Relaxed surfaces of SbScO4 (Cmmm)

Miller indices refer to the conventional cell with roughly a = 6.5 Å, b = 6.7 Å, c = 3.2 Å. A slab's termination, or an adsorbate's site, needn't be the most stable one. Unless it was free, the lattice is the bulk crystal's, which may come from another functional.

A (311) slab (24 O, 6 Sb and 6 Sc atoms), relaxed in r2SCAN+rVV10:
36
Lattice="5.6908 0 0 2.4008 7.1414 0 0 0 24.6787" pbc="T T F"
O 3.988 3.627 7.157
Sc 3.056 1.81 7.928
O 1.34 2.619 7.924
O 4.469 0.391 8.202
Sb 4.028 5.08 8.29
O 3.972 7.005 8.259
O 2.346 5.188 9.212
Sc 1.195 3.414 9.649
O 5.285 4.763 9.63
Sb 5.601 0.036 9.66
O 3.013 2.413 9.885
O 5.64 1.914 10.345
O 4.058 0.002 10.988
O 3.56 6.737 11.135
Sb 3.984 1.959 11.501
O 6.821 4.258 11.647
Sc 5.24 5.521 11.597
O 3.901 3.915 12.072
O 2.308 1.947 12.607
O 5.078 1.604 13.032
Sc 0.968 0.341 13.082
Sb 2.224 3.902 13.178
O 5.049 6.266 13.543
O 2.151 5.859 13.691
O 6.26 3.947 14.334
O 3.196 3.449 14.793
O 0.924 1.098 15.049
Sc 5.014 2.447 15.03
Sb 6.299 5.825 15.019
O 3.863 0.673 15.467
Sb 2.181 0.782 16.388
O 4.637 5.998 16.42
O 7.431 5.47 16.476
O 4.869 3.242 16.755
Sc 3.153 4.051 16.751
O 2.22 2.234 17.522

A (010) slab (20 O, 5 Sb and 5 Sc atoms), relaxed in r2SCAN+rVV10:
30
Lattice="3.1325 0 0 0 6.5833 0 0 0 31.1747" pbc="T T F"
O 1.566 0 7.402
Sb 0 0 8.603
O 0 1.983 8.657
O 0 4.601 8.657
Sc 1.566 3.292 8.87
O 1.566 0 9.982
O 1.566 3.292 10.906
Sc 1.566 0 12.095
O 0 1.359 12.162
Sb 0 3.292 12.204
O 0 5.225 12.162
O 1.566 3.292 13.463
O 1.566 0 14.293
Sb 0 0 15.587
O 0 1.948 15.587
Sc 1.566 3.292 15.587
O 0 4.635 15.587
O 1.566 0 16.882
O 1.566 3.292 17.712
O 0 1.359 19.013
Sb 0 3.292 18.971
O 0 5.225 19.013
Sc 1.566 0 19.08
O 1.566 3.292 20.269
O 1.566 0 21.193
Sc 1.566 3.292 22.305
O 0 1.983 22.518
O 0 4.601 22.518
Sb 0 0 22.572
O 1.566 0 23.773

A (111) slab (20 O, 5 Sb and 5 Sc atoms), relaxed in r2SCAN+rVV10:
30
Lattice="4.7511 0 0 0.19 5.6876 0 0 0 26.9921" pbc="T T F"
O 4.054 2.348 7.541
O 3.724 5.129 7.456
Sc 2.684 1.069 8.224
Sb 4.8 3.871 8.382
O 1.598 2.818 8.932
O 1.133 5.535 9.091
O 3.392 1.144 10.111
O 4.014 4.063 10.181
Sb 0.038 0.011 10.878
Sc 2.436 2.834 10.869
O 0.917 1.626 11.685
O 1.551 4.516 11.661
O 3.851 0.111 12.677
O 3.376 2.865 12.731
Sb 4.751 1.725 13.496
Sc 2.471 4.569 13.496
O 1.375 0.585 14.261
O 0.9 3.339 14.315
O 3.834 1.824 15.307
O 3.39 4.622 15.331
Sc 2.315 0.617 16.123
Sb 4.713 3.44 16.114
O 0.927 5.075 16.811
O 1.359 2.307 16.881
O 3.808 3.603 17.901
O 3.153 0.632 18.06
Sb 4.892 5.267 18.61
Sc 2.067 2.382 18.768
O 0.697 1.103 19.451
O 1.217 4.009 19.536

A (401) slab (32 O, 8 Sb and 8 Sc atoms), relaxed in r2SCAN+rVV10 with the first 18 atoms held:
48
Lattice="6.852 0 0 3.426 7.0772 0 0 0 26.2933" pbc="T T F"
Sc 3.426 6.933 11.092
O 5.567 6.933 11.092
O 8.137 6.933 11.092
O 3.426 4.919 11.558
Sb 3.426 1.242 11.821
O 6.852 4.643 12.083
O 2.141 2.629 12.549
O 4.711 2.629 12.549
Sc 6.852 2.629 12.549
O 6.852 0.615 13.015
Sb 3.426 4.015 13.278
O 3.426 0.339 13.54
O 4.711 5.402 14.006
Sc 6.852 5.402 14.006
O 8.993 5.402 14.006
O 6.852 3.388 14.472
Sb 3.426 6.788 14.735
O 3.426 3.112 14.997
Sb 6.855 0.069 7.448
O 3.427 3.339 7.779
O 1.247 1.581 7.973
O 5.608 1.58 7.972
Sc 3.427 1.471 8.254
O 6.851 6.538 8.643
Sb 6.853 2.785 9.006
O 3.427 6.237 9.103
Sc 3.427 4.146 9.523
O 5.586 4.178 9.49
O 8.119 4.179 9.49
O 3.426 2.148 10.098
Sb 6.852 5.61 10.345
O 6.853 1.836 10.599
O 1.302 1.076 15.384
O 5.576 1.089 15.406
Sc 3.438 1.144 15.584
O 6.8 6.159 15.923
Sb 6.894 2.404 16.225
O 3.365 5.881 16.439
O 5.602 3.783 16.914
Sc 3.475 3.753 17.029
O 8.13 3.807 16.982
O 3.423 1.892 17.322
Sb 6.822 5.204 17.559
O 6.866 1.464 17.873
Sc 9.989 6.678 18.261
O 8.105 6.054 18.625
O 5.228 5.826 18.691
O 4.103 4.9 18.822

A (401) slab (64 O, 16 Sb and 16 Sc atoms), relaxed in r2SCAN+rVV10 with the first 36 atoms held:
96
Lattice="7.8628 0 0 1.8916 12.3347 0 0 0 26.5558" pbc="T T F"
O 4.304 0.656 11.355
O 3.184 2.969 11.355
Sc 2.251 4.896 11.355
O 1.318 6.823 11.355
O 8.061 9.137 11.355
Sc 7.128 11.064 11.355
O 8.301 4.019 11.821
O 5.316 10.186 11.821
Sb 4.992 2.417 12.083
Sb 2.006 8.584 12.083
O 1.683 0.815 12.346
O 6.56 6.982 12.346
O 6.8 1.864 12.812
O 5.68 4.178 12.812
Sc 4.747 6.104 12.812
O 3.814 8.031 12.812
O 2.694 10.345 12.812
Sc 9.624 12.272 12.812
O 2.934 5.227 13.278
O 7.812 11.394 13.278
Sb 7.488 3.625 13.54
Sb 4.502 9.792 13.54
O 4.179 2.023 13.803
O 9.056 8.19 13.803
Sc 2.366 1.145 14.269
O 1.433 3.072 14.269
O 8.176 5.386 14.269
Sc 7.243 7.313 14.269
O 6.31 9.239 14.269
O 5.19 11.553 14.269
O 0.553 0.268 14.735
O 5.43 6.435 14.735
Sb 2.121 4.833 14.997
Sb 6.998 11.001 14.997
O 6.675 3.231 15.26
O 3.689 9.399 15.26
O 0.806 0.423 7.413
Sb 2.452 4.975 7.72
Sb 7.253 11.125 7.743
O 6.871 3.296 8.046
O 3.857 9.503 8.048
O 4.35 4.518 8.27
O 3.26 6.764 8.255
O 9.071 10.575 8.339
O 6.045 0.55 8.358
Sc 5.181 2.453 8.53
Sc 2.155 8.709 8.517
O 3.338 1.704 8.915
O 8.263 7.728 8.892
Sb 0.057 0.033 9.112
Sb 4.879 6.167 9.279
O 1.623 4.611 9.386
O 6.45 10.701 9.425
Sc 7.627 3.634 9.785
O 6.679 5.621 9.791
O 5.584 7.916 9.77
Sc 4.588 9.893 9.798
O 0.697 1.774 9.921
O 3.723 11.798 9.898
O 5.795 2.839 10.379
O 2.82 8.94 10.377
Sb 2.514 1.223 10.598
Sb 7.425 7.397 10.582
O 8.949 11.934 10.816
O 4.033 5.772 10.896
O 5.765 0.43 15.694
O 3.913 4.271 15.704
O 2.777 6.598 15.686
O 8.793 10.454 15.702
Sc 4.89 2.367 15.795
Sc 1.883 8.551 15.799
O 3.089 1.415 16.216
O 7.926 7.651 16.227
Sb 4.544 6.031 16.466
Sb 9.436 12.232 16.481
O 1.343 4.398 16.721
O 6.193 10.546 16.712
Sc 7.266 3.568 17.242
O 6.35 5.525 17.214
O 5.193 7.783 17.215
Sc 4.25 9.723 17.15
O 3.332 11.612 17.198
O 0.42 1.588 17.292
O 5.59 2.725 17.585
O 2.594 8.876 17.58
Sb 7.015 7.307 17.846
Sb 2.298 0.961 17.883
O 3.736 5.605 18.149
O 8.578 11.795 18.14
Sc 2.224 4.475 18.508
Sc 6.955 10.916 18.524
O 2.406 2.548 18.906
O 7.052 8.864 18.914
O 5.328 12.09 18.852
O 8.321 6.162 18.993
O 8.062 4.768 19.083

A (331) slab (32 O, 8 Sb and 8 Sc atoms), relaxed in r2SCAN+rVV10:
48
Lattice="4.7511 0 0 0.19 10.5286 0 0 0 25.1115" pbc="T T F"
O 1.837 1.365 7.334
O 3.742 3.623 7.335
O 0.949 6.552 7.479
O 3.824 8.537 7.63
Sc 2.674 10.157 7.775
Sb 4.825 4.944 8.005
Sc 2.54 2.432 8.739
O 1.451 4.199 9.034
Sb 0.169 7.786 8.973
O 1.234 9.509 9.034
O 3.538 0.649 9.144
O 3.827 6.077 9.211
O 1.022 1.768 10.327
O 1.465 7.057 10.253
O 3.559 3.483 10.433
Sb 0.038 0.016 10.469
O 3.994 8.769 10.495
Sc 2.448 5.221 10.569
Sb 4.793 2.801 11.765
Sc 2.447 8.06 11.81
O 1.511 9.886 11.758
O 3.816 1.039 11.91
O 0.972 4.602 11.871
O 3.407 6.239 12.048
O 1.344 2.149 13.063
O 3.779 3.786 13.241
O 0.935 7.349 13.201
Sc 2.304 0.328 13.301
Sb 4.71 5.587 13.347
O 3.43 9.03 13.353
Sc 2.303 3.167 14.543
Sb 4.713 8.372 14.643
O 0.947 10.148 14.617
O 1.193 4.905 14.679
O 3.729 6.62 14.785
O 3.286 1.331 14.858
O 0.924 2.311 15.9
O 1.213 7.739 15.968
Sb 4.582 0.602 16.139
O 3.3 4.189 16.078
O 3.707 9.408 16.077
Sc 2.211 5.956 16.372
Sb 4.677 3.444 17.106
Sc 2.267 8.759 17.336
O 1.117 10.379 17.481
O 3.802 1.836 17.632
O 1.009 4.765 17.776
O 2.914 7.024 17.777

A (131) slab (24 O, 6 Sb and 6 Sc atoms), relaxed in r2SCAN+rVV10:
36
Lattice="5.6908 0 0 -2.0836 6.9865 0 0 0 24.8338" pbc="T T F"
O 4.871 1.573 7.278
O 1.753 1.086 7.987
Sb 0.045 0.052 8.092
Sc 4.655 3.325 8.117
O -0.885 5.412 8.149
O 2.152 5.895 8.089
O 0.623 3.408 9.176
Sc 0.815 5.495 9.498
O 3.365 3.102 9.629
Sb 1.754 1.889 9.771
O 0.095 0.737 9.955
O 2.852 0.397 10.359
O 2.306 5.311 10.98
O -0.613 5.024 11.37
Sc 4.48 0.301 11.585
O 1.812 2.667 11.612
Sb 3.444 3.86 11.574
O 4.55 2.333 12.031
O 0.464 0.274 12.803
Sc 0.535 2.306 13.249
O 1.119 6.927 13.221
Sb -0.513 5.734 13.26
O 3.544 4.57 13.464
O 0.625 4.283 13.854
O 2.162 2.211 14.474
O 4.919 1.87 14.878
Sb 3.26 0.718 15.063
O -0.434 6.492 15.204
Sc 2.115 4.099 15.335
O 2.308 6.186 15.658
Sb -0.721 2.555 16.742
O 0.779 3.699 16.745
O 3.816 4.181 16.685
Sc -1.724 6.268 16.717
O 3.261 1.521 16.846
O 0.144 1.034 17.556

A (421) slab (64 O, 16 Sb and 16 Sc atoms), relaxed in r2SCAN+rVV10:
96
Lattice="9.2845 0 0 -0.8292 11.3514 0 0 0 25.6262" pbc="T T F"
O 7.453 0.574 6.926
O 1.684 0.577 7.312
O 2.797 6.849 7.353
O 6.264 7.943 7.626
Sb 9.07 0.301 7.794
Sc 4.885 6.686 8.092
Sc 5.653 0.629 8.152
O 4.558 4.689 8.443
O 0.022 7.683 8.392
O 4.001 10.379 8.508
O 4.081 1.955 8.603
O 0.147 1.955 8.709
Sb 1.835 7.515 8.814
Sb 2.17 1.801 8.853
O 8.31 10.244 8.992
Sc 7.46 8.157 9.094
O 8.74 4.538 9.195
O 3.834 7.722 9.428
O 6.864 1.008 9.694
Sc 7.828 2.995 9.69
O 2.258 3.55 9.7
O 6.323 6.629 9.846
O 1.891 9.282 9.837
Sb 4.248 3.863 10.087
Sb 3.888 9.449 10.219
O 2.095 0.645 10.32
O 1.728 6.433 10.418
O 5.891 9.612 10.4
O 6.208 3.911 10.489
Sc 0.58 4.78 10.721
Sc 0.24 10.206 10.79
O 8.483 8.573 11.163
O 3.985 11.186 11.209
O 8.998 2.952 11.274
O 4.298 5.44 11.319
Sb 6.001 11.3 11.429
Sb 6.329 5.68 11.498
O 8.816 0.168 11.631
O 4.13 2.621 11.569
O 8.332 5.887 11.694
O 3.68 8.439 11.903
Sc 3.167 0.864 12.133
Sc 2.743 6.582 12.224
O 6.902 1.656 12.501
O 1.759 4.803 12.525
O 1.305 10.454 12.515
O 6.409 7.369 12.628
Sb 8.914 1.828 12.835
Sb 8.411 7.562 12.791
O 1.631 2.022 12.999
O 6.282 4.588 13.101
O 1.138 7.735 13.125
O 5.906 10.288 13.111
Sc 5.297 2.809 13.402
Sc 4.874 8.527 13.493
O 4.361 0.952 13.723
O 8.993 3.504 13.932
O 8.509 9.223 13.995
Sb 1.711 3.711 14.128
O 3.911 6.77 14.058
Sb 1.21 9.442 14.197
O 3.743 3.951 14.307
O 8.327 6.439 14.352
O 3.226 9.556 14.417
O 8.842 0.818 14.464
Sc 6.972 10.537 14.836
Sc 7.461 4.611 14.906
O 1.833 5.48 15.137
O 6.313 2.958 15.208
O 1.32 11.131 15.227
O 5.945 8.746 15.306
Sb 3.324 11.293 15.407
Sb 3.792 5.528 15.539
O 6.149 0.109 15.789
O 1.718 2.762 15.78
O 5.783 5.841 15.926
Sc 0.213 6.396 15.937
O 1.176 8.383 15.932
O 4.207 1.669 16.198
O 8.585 4.853 16.431
Sc 0.58 1.234 16.532
O 8.186 10.498 16.635
Sb 6.206 1.876 16.813
Sb 5.871 7.59 16.774
O 7.893 7.436 16.917
O 3.96 7.436 17.023
O 3.211 10.363 17.118
O 8.019 1.708 17.234
O 3.482 4.702 17.183
Sc 3.155 2.705 17.534
Sc 2.388 8.762 17.474
Sb 8.255 9.09 17.832
O 1.777 1.448 18
O 5.244 2.542 18.274
O 6.356 8.814 18.314
O 0.587 8.817 18.701

A (401) slab (64 O, 16 Sb and 16 Sc atoms), relaxed in r2SCAN+rVV10:
96
Lattice="7.8628 0 0 1.8916 12.3347 0 0 0 26.5558" pbc="T T F"
Sb 2.023 12.219 7.521
O 1.065 5.007 7.676
O 7.606 5.639 7.832
O 6.354 10.729 7.788
O 0.878 1.783 8.004
O 5.981 7.898 7.991
O 3.897 11.864 8.109
Sc 7.58 3.562 8.347
Sc 4.862 9.591 8.259
O 5.839 2.771 8.594
O 2.883 9.228 8.627
Sb 7.43 7.357 9.018
Sb 2.468 1.158 9.106
O 4.075 5.661 9.234
O 8.999 11.987 9.182
O 3.166 2.953 9.403
Sc 2.34 5.018 9.511
O 1.426 6.922 9.536
O 8.115 9.152 9.549
Sc 7.104 11.041 9.487
O 4.299 0.682 9.577
O 8.347 3.94 10.1
O 5.35 10.138 10.151
Sb 5.013 2.468 10.288
Sb 2.084 8.692 10.283
O 1.607 0.827 10.728
O 6.626 6.869 10.654
Sc 4.701 6.089 10.989
O 6.78 1.847 11.084
O 5.717 4.172 11.073
O 3.835 8.055 11.063
O 2.715 10.404 11.163
Sc 9.532 12.232 11.199
O 2.889 5.184 11.522
O 7.758 11.377 11.556
Sb 7.509 3.603 11.815
Sb 4.514 9.779 11.866
O 4.116 2.055 11.987
O 9.053 8.217 12.01
O 1.426 3.043 12.586
O 8.161 5.358 12.55
Sc 7.244 7.301 12.613
O 6.318 9.226 12.597
O 5.181 11.56 12.58
Sc 2.358 1.129 12.652
O 0.545 0.301 13.047
O 5.422 6.45 12.994
Sb 2.127 4.839 13.258
Sb 6.993 10.995 13.298
O 6.683 3.198 13.509
O 3.697 9.384 13.562
Sc 4.87 2.37 13.903
Sc 1.875 8.533 13.943
O 5.802 0.456 13.97
O 3.938 4.274 13.976
O 2.802 6.607 13.959
O 8.821 10.476 14.006
O 7.929 7.616 14.546
O 3.112 1.444 14.569
Sb 4.605 6.055 14.689
Sb 9.473 12.231 14.741
O 1.362 4.457 14.999
O 6.23 10.65 15.034
Sc 7.45 3.602 15.357
O 6.405 5.43 15.392
O 0.448 1.652 15.472
O 5.285 7.779 15.492
O 3.403 11.662 15.483
Sc 4.418 9.745 15.567
O 5.621 2.672 15.828
O 2.494 8.965 15.902
Sb 2.215 1.031 16.267
Sb 7.036 7.142 16.273
O 3.77 5.696 16.405
O 8.635 11.894 16.456
O 2.929 2.817 16.979
O 8.867 6.681 17.006
O 7.694 8.912 17.019
Sc 6.779 10.815 17.045
Sc 2.015 4.793 17.069
O 4.062 0.546 17.153
O 5.045 10.173 17.322
Sb 4.76 2.341 17.45
O 7.984 3.846 17.374
Sb 1.69 8.477 17.537
O 6.236 6.606 17.929
O 1.389 0.728 17.961
Sc 9.402 12.271 18.209
Sc 4.258 6.243 18.297
O 5.223 3.97 18.447
O 6.35 1.716 18.551
O 3.139 7.936 18.565
O 9.376 10.195 18.724
O 2.766 5.105 18.768
O 8.055 10.827 18.879
Sb 7.097 3.615 19.035

A (110) slab (12 O, 3 Sb and 3 Sc atoms), relaxed in r2SCAN+rVV10 with the first 8 atoms held:
18
Lattice="3.1325 0 0 0 4.7511 0 0 0 28.6316" pbc="T T F"
O 0 1.536 11.687
O 1.566 4.014 12.197
Sb 0 0.19 13.088
O 1.566 1.117 13.978
O 0 3.595 14.488
Sc 1.566 2.66 15.461
O 0 1.726 16.434
O 1.566 4.204 16.945
O 1.566 4.079 7.292
Sb 0 4.726 8.35
O 1.566 1.08 9.11
O 0 3.435 9.761
Sc 1.566 2.486 10.765
Sb 0 0.379 17.865
O 1.566 1.357 18.687
O 0 3.878 19.302
Sc 1.566 2.738 20.257
O 0 2.145 21.219

A (100) slab (20 O, 5 Sb and 5 Sc atoms), relaxed in r2SCAN+rVV10:
30
Lattice="3.1325 0 0 0 6.852 0 0 0 30.7652" pbc="T T F"
O 0 0 7.485
O 1.566 2.198 8.534
O 1.566 4.654 8.534
Sc 1.566 0 8.588
Sb 0 3.426 8.853
O 0 0 10.144
O 0 3.426 10.738
Sb 0 0 12.055
O 1.566 1.308 12.105
Sc 1.566 3.426 12.148
O 1.566 5.544 12.105
O 0 3.426 13.444
O 0 0 14.021
Sc 1.566 0 15.383
O 1.566 2.149 15.383
Sb 0 3.426 15.383
O 1.566 4.704 15.383
O 0 0 16.744
O 0 3.426 17.321
Sc 1.566 3.426 18.617
Sb 0 0 18.711
O 1.566 1.308 18.66
O 1.566 5.544 18.66
O 0 3.426 20.028
O 0 0 20.621
Sb 0 3.426 21.912
Sc 1.566 0 22.177
O 1.566 2.198 22.231
O 1.566 4.654 22.231
O 0 0 23.28
